Relaxed structures: Fm-3m TiN(100) on Fm-3m Au(100)

1 cell of TiN(100) on 1 of Au(100), with [01-1] along [011]; the film is strained by −2.9% and −2.9% in the plane and +1.1% along its normal. The learned potential PET-MAD placed the film on the substrate, for up to three pairs of terminations. DFT then relaxed up to 6 Å on each side of the interface, with the rest of the substrate held and the rest of the film rigid, and the same atoms of each slab alone.

The interface (6 Au, 6 N and 6 Ti atoms), relaxed in r2SCAN+rVV10:
18
Lattice="2.9074 0 0 0 2.9074 0 0 0 38.4" pbc="T T F"
Au 1.456 1.448 7.294
Au 0.001 2.9 9.331
Au 1.46 1.457 11.399
Au 2.897 0.005 13.447
Au 1.42 1.459 15.481
Au 2.84 0.004 17.539
N 0.981 1.451 20.323
Ti 2.423 2.904 20.256
Ti 0.976 1.45 22.447
N 2.43 2.904 22.359
Ti 2.429 2.904 24.537
N 0.975 1.45 24.585
Ti 0.975 1.451 26.704
N 2.429 2.903 26.671
N 0.974 1.449 28.821
Ti 2.426 2.902 28.798
Ti 0.974 1.449 30.83
N 2.428 2.904 31.046

The strained slab of Fm-3m TiN(100) alone (6 N and 6 Ti atoms), relaxed in r2SCAN+rVV10:
12
Lattice="2.9074 0 0 0 2.9074 0 0 0 24" pbc="T T F"
N 0.961 1.452 6.602
Ti 2.415 2.906 6.803
N 2.415 2.906 8.791
Ti 0.962 1.452 8.864
Ti 2.415 2.907 10.902
N 0.962 1.453 10.975
Ti 0.961 1.453 13.086
N 2.416 2.905 13.054
N 0.961 1.451 15.203
Ti 2.412 2.904 15.18
Ti 0.961 1.451 17.212
N 2.415 2.906 17.428
